Relaxed structures from a DFT study of HiPr-amd adsorbed on Si-terminated NiSi2(111)

They can include metastable forms and reference structures, such as a clean host or a free molecule. Learned potentials proposed many of the starting structures, and made any amorphous part.

A slab (C8H18N2Ni48Si96), relaxed in rev-vdW-DF2 with the first 72 atoms held:
172
Lattice="13.3188 0 0 -6.6594 11.5344 0 0 0 30" pbc="T T F"
Si 2.22 0 6
Si 8.879 0 6
Si -1.11 1.922 6
Si 5.549 1.922 6
Si 2.22 3.845 6
Si 8.879 3.845 6
Si -1.11 5.767 6
Si 5.55 5.767 6
Si -4.44 7.69 6
Si 2.22 7.69 6
Si -1.11 9.612 6
Si 5.55 9.612 6
Ni 4.44 0 6.785
Ni 11.099 0 6.785
Ni 1.11 1.922 6.785
Ni 7.769 1.922 6.785
Ni -2.22 3.845 6.785
Ni 4.44 3.845 6.785
Ni 1.11 5.767 6.785
Ni 7.769 5.767 6.785
Ni -2.22 7.69 6.785
Ni 4.44 7.69 6.785
Ni -5.549 9.612 6.785
Ni 1.11 9.612 6.785
Si 0 0 7.57
Si 6.659 0 7.57
Si 3.33 1.922 7.57
Si 9.989 1.922 7.57
Si 0 3.845 7.57
Si 6.659 3.845 7.57
Si -3.33 5.767 7.57
Si 3.33 5.767 7.57
Si 0 7.69 7.57
Si 6.659 7.69 7.57
Si -3.33 9.612 7.57
Si 3.33 9.612 7.57
Si 4.44 0 9.139
Si 11.099 0 9.139
Si 1.11 1.922 9.139
Si 7.769 1.922 9.139
Si -2.22 3.845 9.139
Si 4.44 3.845 9.139
Si 1.11 5.767 9.139
Si 7.769 5.767 9.139
Si -2.22 7.69 9.139
Si 4.44 7.69 9.139
Si -5.549 9.612 9.139
Si 1.11 9.612 9.139
Ni 0 0 9.924
Ni 6.659 0 9.924
Ni 3.33 1.922 9.924
Ni 9.989 1.922 9.924
Ni 0 3.845 9.924
Ni 6.659 3.845 9.924
Ni -3.33 5.767 9.924
Ni 3.33 5.767 9.924
Ni 0 7.69 9.924
Ni 6.659 7.69 9.924
Ni -3.33 9.612 9.924
Ni 3.33 9.612 9.924
Si 2.22 0 10.709
Si 8.879 0 10.709
Si -1.11 1.922 10.709
Si 5.549 1.922 10.709
Si 2.22 3.845 10.709
Si 8.879 3.845 10.709
Si -1.11 5.767 10.709
Si 5.55 5.767 10.709
Si -4.44 7.69 10.709
Si 2.22 7.69 10.709
Si -1.11 9.612 10.709
Si 5.55 9.612 10.709
Si 0.008 0.007 12.277
Si 6.666 0.013 12.277
Si 3.337 1.929 12.278
Si 10.001 1.933 12.278
Si 0.009 3.853 12.277
Si 6.667 3.852 12.276
Si -3.325 5.777 12.272
Si 3.335 5.775 12.277
Si 0.003 7.705 12.276
Si 6.662 7.696 12.278
Si -3.327 9.623 12.278
Si 3.337 9.623 12.272
Ni 2.224 0.007 13.069
Ni 8.89 0.01 13.067
Ni -1.096 1.929 13.074
Ni 5.557 1.931 13.065
Ni 2.227 3.85 13.062
Ni 8.889 3.854 13.069
Ni -1.107 5.778 13.062
Ni 5.552 5.767 13.072
Ni -4.438 7.694 13.068
Ni 2.223 7.702 13.062
Ni -1.109 9.629 13.072
Ni 5.552 9.618 13.069
Si -2.213 3.848 13.848
Si 1.116 5.768 13.841
Si -2.218 7.697 13.844
Si 4.443 7.692 13.847
Si 1.112 9.622 13.845
Si 4.437 0.018 13.876
Si 11.107 0.005 13.856
Si 1.125 1.927 13.874
Si 7.771 1.929 13.852
Si 4.439 3.839 13.87
Si 7.77 5.768 13.855
Si -5.547 9.619 13.851
Si 8.897 0.01 15.442
Si -1.083 1.924 15.45
Si 2.229 3.846 15.449
Si 8.887 3.858 15.449
Si -1.109 5.781 15.433
Si 5.551 5.754 15.447
Si -4.439 7.688 15.442
Si 2.225 7.709 15.433
Si -1.113 9.638 15.447
Si 5.553 9.623 15.448
Si 2.222 0.005 15.464
Si 5.564 1.931 15.458
Ni 1.117 5.776 16.146
Ni 4.435 0.032 16.199
Ni 11.116 0.011 16.168
Ni 1.145 1.931 16.192
Ni 7.786 1.936 16.16
Ni 4.432 3.825 16.186
Ni -2.208 3.852 16.154
Ni 7.767 5.769 16.168
Ni -2.215 7.702 16.151
Ni 4.446 7.693 16.153
Ni -5.55 9.615 16.16
Ni 1.113 9.627 16.152
Si 0.021 0.013 16.924
Si 6.673 0.025 16.883
Si 10.002 1.933 16.887
Si 6.654 3.844 16.917
Si 0.004 3.855 16.861
Si -3.321 5.776 16.903
Si 3.337 5.78 16.855
Si 0.011 7.692 16.872
Si 6.661 7.695 16.886
Si -3.337 9.616 16.873
Si 3.334 9.62 16.902
Si 3.344 1.918 17.1
H 2.32 3.807 18.406
H -2.294 11.404 18.621
N 3.243 2.083 19.015
H -0.998 9.342 19.052
C 2.563 3.364 19.389
H 4.446 4.442 19.534
N 4.273 0.086 19.63
H 0.633 2.379 19.574
H -3.436 9.069 19.833
H 0.068 10.499 19.89
C 3.676 1.235 19.953
H 0.634 4.105 19.991
H 3.012 5.378 20.005
C -0.783 9.816 20.023
C 1.208 3.17 20.078
C 3.484 4.385 20.064
C -2.012 10.542 20.559
H -0.489 9.018 20.72
C -3.185 9.579 20.776
H 1.277 2.925 21.147
H 3.682 4.176 21.125
H -4.086 10.104 21.125
C 3.561 1.508 21.431
H -2.915 8.816 21.521
H -1.742 11.007 21.518
H 3.041 2.434 21.651
H 3.029 0.685 21.927
H 4.569 1.567 21.868

A slab (C8H18N2Ni48Si96), relaxed in rev-vdW-DF2 with the first 72 atoms held:
172
Lattice="13.3188 0 0 -6.6594 11.5344 0 0 0 30" pbc="T T F"
Si 2.22 0 6
Si 8.879 0 6
Si -1.11 1.922 6
Si 5.549 1.922 6
Si 2.22 3.845 6
Si 8.879 3.845 6
Si -1.11 5.767 6
Si 5.55 5.767 6
Si -4.44 7.69 6
Si 2.22 7.69 6
Si -1.11 9.612 6
Si 5.55 9.612 6
Ni 4.44 0 6.785
Ni 11.099 0 6.785
Ni 1.11 1.922 6.785
Ni 7.769 1.922 6.785
Ni -2.22 3.845 6.785
Ni 4.44 3.845 6.785
Ni 1.11 5.767 6.785
Ni 7.769 5.767 6.785
Ni -2.22 7.69 6.785
Ni 4.44 7.69 6.785
Ni -5.549 9.612 6.785
Ni 1.11 9.612 6.785
Si 0 0 7.57
Si 6.659 0 7.57
Si 3.33 1.922 7.57
Si 9.989 1.922 7.57
Si 0 3.845 7.57
Si 6.659 3.845 7.57
Si -3.33 5.767 7.57
Si 3.33 5.767 7.57
Si 0 7.69 7.57
Si 6.659 7.69 7.57
Si -3.33 9.612 7.57
Si 3.33 9.612 7.57
Si 4.44 0 9.139
Si 11.099 0 9.139
Si 1.11 1.922 9.139
Si 7.769 1.922 9.139
Si -2.22 3.845 9.139
Si 4.44 3.845 9.139
Si 1.11 5.767 9.139
Si 7.769 5.767 9.139
Si -2.22 7.69 9.139
Si 4.44 7.69 9.139
Si -5.549 9.612 9.139
Si 1.11 9.612 9.139
Ni 0 0 9.924
Ni 6.659 0 9.924
Ni 3.33 1.922 9.924
Ni 9.989 1.922 9.924
Ni 0 3.845 9.924
Ni 6.659 3.845 9.924
Ni -3.33 5.767 9.924
Ni 3.33 5.767 9.924
Ni 0 7.69 9.924
Ni 6.659 7.69 9.924
Ni -3.33 9.612 9.924
Ni 3.33 9.612 9.924
Si 2.22 0 10.709
Si 8.879 0 10.709
Si -1.11 1.922 10.709
Si 5.549 1.922 10.709
Si 2.22 3.845 10.709
Si 8.879 3.845 10.709
Si -1.11 5.767 10.709
Si 5.55 5.767 10.709
Si -4.44 7.69 10.709
Si 2.22 7.69 10.709
Si -1.11 9.612 10.709
Si 5.55 9.612 10.709
Si 0.006 0.006 12.278
Si 6.669 0.01 12.278
Si 3.335 1.928 12.277
Si 9.996 1.931 12.277
Si 0.005 3.851 12.277
Si 6.662 3.855 12.272
Si -3.328 5.782 12.276
Si 3.331 5.772 12.278
Si 0.006 7.699 12.272
Si 6.661 7.7 12.278
Si -3.325 9.625 12.278
Si 3.336 9.618 12.277
Ni 2.224 0.008 13.067
Ni 8.891 0.006 13.072
Ni -1.104 1.927 13.062
Ni 5.556 1.931 13.068
Ni 2.22 3.843 13.073
Ni 8.88 3.856 13.062
Ni -1.108 5.777 13.062
Ni 5.549 5.771 13.068
Ni -4.441 7.706 13.072
Ni 2.22 7.694 13.069
Ni -1.1 9.62 13.067
Ni 5.551 9.617 13.067
Si 7.773 1.925 13.846
Si -2.216 3.844 13.841
Si 1.111 5.767 13.848
Si 7.768 5.775 13.846
Si -2.219 7.696 13.844
Si 4.439 0.005 13.85
Si 11.112 0.003 13.871
Si 1.107 1.916 13.873
Si 4.438 3.845 13.856
Si 4.44 7.696 13.852
Si -5.555 9.628 13.876
Si 1.117 9.616 13.855
Si 8.9 0 15.448
Si -1.104 1.922 15.448
Si 5.552 1.933 15.448
Si 2.217 3.828 15.449
Si 8.874 3.859 15.432
Si -1.107 5.781 15.433
Si 5.547 5.766 15.443
Si -4.448 7.713 15.447
Si 2.219 7.697 15.449
Si -1.094 9.618 15.441
Si 2.229 0.008 15.46
Si 5.548 9.614 15.461
Ni -2.217 3.851 16.146
Ni -2.219 7.699 16.149
Ni 4.452 0.01 16.158
Ni 11.129 0.005 16.186
Ni 1.098 1.901 16.19
Ni 7.775 1.929 16.152
Ni 4.434 3.844 16.169
Ni 1.112 5.767 16.155
Ni 7.768 5.781 16.153
Ni 4.434 7.691 16.162
Ni -5.559 9.641 16.199
Ni 1.123 9.62 16.168
Si 6.668 0.009 16.888
Si 3.322 1.918 16.922
Si 9.985 1.931 16.853
Si 0.002 3.852 16.862
Si 6.663 3.854 16.901
Si -3.323 5.767 16.872
Si 3.328 5.769 16.885
Si 0.001 7.694 16.903
Si 6.645 7.701 16.887
Si -3.314 9.628 16.869
Si 3.346 9.624 16.918
Si -6.65 11.529 17.099
H 12.17 1.807 18.406
H -5.371 9.635 18.619
N 13.222 0.158 19.013
H -4.181 7.512 19.046
C 12.432 1.374 19.388
H 10.573 0.256 19.512
H 0.913 2.578 19.595
N -5.509 9.824 19.627
H -2.766 9.521 19.816
H 7.615 7.134 19.892
H 10.453 1.959 20.002
H -0.599 3.419 19.994
C 8.624 7.551 20.019
C -6.223 10.904 19.952
C 11.089 1.062 20.054
C -0.063 2.462 20.087
C -4.738 8.979 20.554
H 9.186 6.911 20.714
C -3.329 9.546 20.762
H 11.17 0.774 21.111
H -3.355 10.589 21.11
H 0.104 2.283 21.158
C -6.402 11.139 21.429
H -2.785 8.944 21.504
H 8.049 8.967 21.516
H 13.001 0.496 21.649
H 6.399 10.276 21.873
H -5.422 11.229 21.919

A slab (C8H18N2Ni48Si96), relaxed in rev-vdW-DF2 with the first 72 atoms held:
172
Lattice="13.3188 0 0 -6.6594 11.5344 0 0 0 30" pbc="T T F"
Si 2.22 0 6
Si 8.879 0 6
Si -1.11 1.922 6
Si 5.549 1.922 6
Si 2.22 3.845 6
Si 8.879 3.845 6
Si -1.11 5.767 6
Si 5.55 5.767 6
Si -4.44 7.69 6
Si 2.22 7.69 6
Si -1.11 9.612 6
Si 5.55 9.612 6
Ni 4.44 0 6.785
Ni 11.099 0 6.785
Ni 1.11 1.922 6.785
Ni 7.769 1.922 6.785
Ni -2.22 3.845 6.785
Ni 4.44 3.845 6.785
Ni 1.11 5.767 6.785
Ni 7.769 5.767 6.785
Ni -2.22 7.69 6.785
Ni 4.44 7.69 6.785
Ni -5.549 9.612 6.785
Ni 1.11 9.612 6.785
Si 0 0 7.57
Si 6.659 0 7.57
Si 3.33 1.922 7.57
Si 9.989 1.922 7.57
Si 0 3.845 7.57
Si 6.659 3.845 7.57
Si -3.33 5.767 7.57
Si 3.33 5.767 7.57
Si 0 7.69 7.57
Si 6.659 7.69 7.57
Si -3.33 9.612 7.57
Si 3.33 9.612 7.57
Si 4.44 0 9.139
Si 11.099 0 9.139
Si 1.11 1.922 9.139
Si 7.769 1.922 9.139
Si -2.22 3.845 9.139
Si 4.44 3.845 9.139
Si 1.11 5.767 9.139
Si 7.769 5.767 9.139
Si -2.22 7.69 9.139
Si 4.44 7.69 9.139
Si -5.549 9.612 9.139
Si 1.11 9.612 9.139
Ni 0 0 9.924
Ni 6.659 0 9.924
Ni 3.33 1.922 9.924
Ni 9.989 1.922 9.924
Ni 0 3.845 9.924
Ni 6.659 3.845 9.924
Ni -3.33 5.767 9.924
Ni 3.33 5.767 9.924
Ni 0 7.69 9.924
Ni 6.659 7.69 9.924
Ni -3.33 9.612 9.924
Ni 3.33 9.612 9.924
Si 2.22 0 10.709
Si 8.879 0 10.709
Si -1.11 1.922 10.709
Si 5.549 1.922 10.709
Si 2.22 3.845 10.709
Si 8.879 3.845 10.709
Si -1.11 5.767 10.709
Si 5.55 5.767 10.709
Si -4.44 7.69 10.709
Si 2.22 7.69 10.709
Si -1.11 9.612 10.709
Si 5.55 9.612 10.709
Si 0.006 0.006 12.277
Si 6.666 0.011 12.276
Si 3.334 1.93 12.272
Si 9.991 1.93 12.278
Si 0.002 3.848 12.276
Si 6.661 3.858 12.278
Si -3.326 5.777 12.272
Si 3.334 5.778 12.278
Si 0.007 7.701 12.277
Si 6.666 7.702 12.276
Si -3.32 9.621 12.278
Si 3.336 9.623 12.278
Ni 2.228 0.005 13.069
Ni 8.882 0.008 13.067
Ni -1.111 1.921 13.071
Ni 5.55 1.932 13.068
Ni 2.221 3.847 13.062
Ni 8.879 3.857 13.066
Ni -1.108 5.772 13.061
Ni 5.551 5.783 13.073
Ni -4.432 7.696 13.069
Ni 2.225 7.7 13.064
Ni -1.097 9.622 13.073
Ni 5.556 9.62 13.065
Si 1.11 1.922 13.847
Si 7.77 1.923 13.849
Si -2.219 3.847 13.842
Si 4.441 3.852 13.846
Si 1.114 5.775 13.842
Si -2.215 7.696 13.848
Si 4.445 0.004 13.856
Si 7.768 5.776 13.855
Si 4.437 7.706 13.873
Si -5.55 9.614 13.853
Si 1.123 9.617 13.874
Si 4.436 11.527 13.874
Si 2.232 0.008 15.445
Si 5.55 1.929 15.447
Si 12.203 1.909 15.446
Si 2.221 3.842 15.433
Si 8.877 3.865 15.44
Si -1.111 5.772 15.432
Si 5.55 5.795 15.448
Si -4.434 7.694 15.449
Si -1.086 9.627 15.45
Si 8.876 0.01 15.46
Si 2.228 7.705 15.452
Si 5.561 9.619 15.459
Ni -2.216 3.849 16.147
Ni 1.115 5.775 16.147
Ni 4.453 0.006 16.169
Ni 1.107 1.923 16.155
Ni 7.764 1.937 16.156
Ni 4.442 3.856 16.152
Ni 7.766 5.783 16.169
Ni -2.211 7.699 16.154
Ni 4.432 7.724 16.189
Ni -5.536 9.616 16.163
Ni 1.14 9.621 16.191
Ni 4.429 11.517 16.196
Si 6.676 0.004 16.922
Si 3.33 1.931 16.902
Si 9.977 1.937 16.861
Si 0.007 3.859 16.869
Si 6.659 3.856 16.888
Si -3.323 5.774 16.903
Si 3.335 5.769 16.856
Si 0.003 7.697 16.862
Si 6.652 7.706 16.918
Si -3.32 9.618 16.888
Si -6.652 11.525 16.892
Si 3.339 9.633 17.101
H 2.356 7.716 18.406
H 10.967 0.163 18.619
H -1.144 2.272 19.044
N 3.225 9.467 19.014
C 2.584 8.166 19.389
H 4.495 7.138 19.516
H 0.633 9.105 19.605
N 4.191 11.495 19.627
H 9.708 2.479 19.763
H -0.063 1.166 19.931
C -0.938 1.824 20.029
H 3.095 6.175 20.034
H 0.669 7.365 19.955
C 3.615 10.336 19.952
C 3.542 7.181 20.064
C 1.223 8.308 20.08
C 11.163 1.066 20.548
C 9.953 1.991 20.719
H -0.688 2.643 20.718
H 9.061 1.441 21.053
H 3.756 7.417 21.115
H 1.283 8.511 21.158
C 3.468 10.08 21.43
H 11.423 0.626 21.521
H 10.177 2.773 21.459
H 3.004 9.125 21.65
H 4.462 10.097 21.901
H 2.865 10.874 21.892

A slab (C8H18N2Ni48Si96), relaxed in rev-vdW-DF2 with the first 72 atoms held:
172
Lattice="13.3188 0 0 -6.6594 11.5344 0 0 0 30" pbc="T T F"
Si 2.22 0 6
Si 8.879 0 6
Si -1.11 1.922 6
Si 5.549 1.922 6
Si 2.22 3.845 6
Si 8.879 3.845 6
Si -1.11 5.767 6
Si 5.55 5.767 6
Si -4.44 7.69 6
Si 2.22 7.69 6
Si -1.11 9.612 6
Si 5.55 9.612 6
Ni 4.44 0 6.785
Ni 11.099 0 6.785
Ni 1.11 1.922 6.785
Ni 7.769 1.922 6.785
Ni -2.22 3.845 6.785
Ni 4.44 3.845 6.785
Ni 1.11 5.767 6.785
Ni 7.769 5.767 6.785
Ni -2.22 7.69 6.785
Ni 4.44 7.69 6.785
Ni -5.549 9.612 6.785
Ni 1.11 9.612 6.785
Si 0 0 7.57
Si 6.659 0 7.57
Si 3.33 1.922 7.57
Si 9.989 1.922 7.57
Si 0 3.845 7.57
Si 6.659 3.845 7.57
Si -3.33 5.767 7.57
Si 3.33 5.767 7.57
Si 0 7.69 7.57
Si 6.659 7.69 7.57
Si -3.33 9.612 7.57
Si 3.33 9.612 7.57
Si 4.44 0 9.139
Si 11.099 0 9.139
Si 1.11 1.922 9.139
Si 7.769 1.922 9.139
Si -2.22 3.845 9.139
Si 4.44 3.845 9.139
Si 1.11 5.767 9.139
Si 7.769 5.767 9.139
Si -2.22 7.69 9.139
Si 4.44 7.69 9.139
Si -5.549 9.612 9.139
Si 1.11 9.612 9.139
Ni 0 0 9.924
Ni 6.659 0 9.924
Ni 3.33 1.922 9.924
Ni 9.989 1.922 9.924
Ni 0 3.845 9.924
Ni 6.659 3.845 9.924
Ni -3.33 5.767 9.924
Ni 3.33 5.767 9.924
Ni 0 7.69 9.924
Ni 6.659 7.69 9.924
Ni -3.33 9.612 9.924
Ni 3.33 9.612 9.924
Si 2.22 0 10.709
Si 8.879 0 10.709
Si -1.11 1.922 10.709
Si 5.549 1.922 10.709
Si 2.22 3.845 10.709
Si 8.879 3.845 10.709
Si -1.11 5.767 10.709
Si 5.55 5.767 10.709
Si -4.44 7.69 10.709
Si 2.22 7.69 10.709
Si -1.11 9.612 10.709
Si 5.55 9.612 10.709
Si 0.006 0.008 12.278
Si 6.67 0.01 12.279
Si 3.338 1.931 12.276
Si 9.997 1.931 12.277
Si 0.005 3.852 12.277
Si 6.665 3.855 12.273
Si -3.326 5.779 12.275
Si 3.333 5.774 12.278
Si 0.005 7.7 12.273
Si 6.662 7.7 12.278
Si -3.323 9.625 12.278
Si 3.335 9.62 12.276
Ni 2.227 0.011 13.063
Ni 8.892 0.006 13.075
Ni -1.105 1.929 13.064
Ni 5.559 1.932 13.069
Ni 2.223 3.847 13.07
Ni 8.882 3.855 13.065
Ni -1.108 5.777 13.065
Ni 5.552 5.772 13.068
Ni -4.437 7.702 13.068
Ni 2.22 7.695 13.068
Ni -1.1 9.621 13.068
Ni 5.55 9.618 13.065
Si -2.216 3.846 13.849
Si 1.112 5.769 13.849
Si 7.772 5.773 13.846
Si -2.218 7.697 13.847
Si 4.44 7.697 13.849
Si 4.44 0.006 13.851
Si 11.113 0.004 13.874
Si 1.109 1.92 13.865
Si 7.776 1.925 13.851
Si 4.44 3.846 13.854
Si -5.552 9.627 13.859
Si 1.117 9.618 13.856
Si 5.556 1.935 15.449
Si 2.221 3.835 15.445
Si 8.881 3.856 15.44
Si -1.108 5.783 15.439
Si 5.55 5.765 15.443
Si -4.443 7.709 15.443
Si 2.22 7.7 15.448
Si -1.094 9.62 15.443
Si 2.232 0.012 15.456
Si 8.905 0.004 15.452
Si -1.106 1.93 15.452
Si 5.547 9.615 15.459
Ni 4.454 0.013 16.16
Ni 11.133 0.009 16.191
Ni 1.102 1.912 16.175
Ni 7.78 1.928 16.158
Ni 4.437 3.846 16.168
Ni -2.217 3.856 16.157
Ni 1.114 5.771 16.156
Ni 7.773 5.776 16.153
Ni -2.217 7.702 16.155
Ni 4.435 7.691 16.158
Ni -5.557 9.64 16.169
Ni 1.125 9.623 16.169
Si 6.67 0.01 16.889
Si 3.322 1.922 16.918
Si 9.993 1.931 16.88
Si 0.006 3.856 16.863
Si 6.665 3.852 16.902
Si -3.325 5.777 16.892
Si 3.33 5.771 16.885
Si 0.004 7.698 16.904
Si 6.649 7.688 16.874
Si -3.317 9.631 16.87
Si 3.35 9.625 16.92
Si 0.018 0.003 17.072
H 7.524 9.481 18.443
H -1.038 1.835 18.461
N 0.014 0.154 18.976
H -4.479 8.034 19.211
C -0.723 1.378 19.417
N 7.699 9.68 19.446
H 10.714 0.305 19.593
H 1.12 2.526 19.623
C -6.058 10.865 19.858
H -0.367 3.417 20
H -2.984 9.897 19.993
C 0.136 2.444 20.107
C -4.77 8.654 20.08
C 11.298 1.047 20.157
H 10.691 1.962 20.24
H 6.863 7.355 20.519
C -3.471 9.192 20.684
H -2.781 8.351 20.843
C 7.757 7.747 21.024
H 11.46 0.663 21.174
H 0.277 2.265 21.181
H 8.385 6.894 21.321
C -5.845 11.235 21.299
H 1.697 0.351 21.387
H -0.043 0.239 21.707
H -3.62 9.687 21.653
H 7.44 8.267 21.94
H -5.68 10.34 21.902
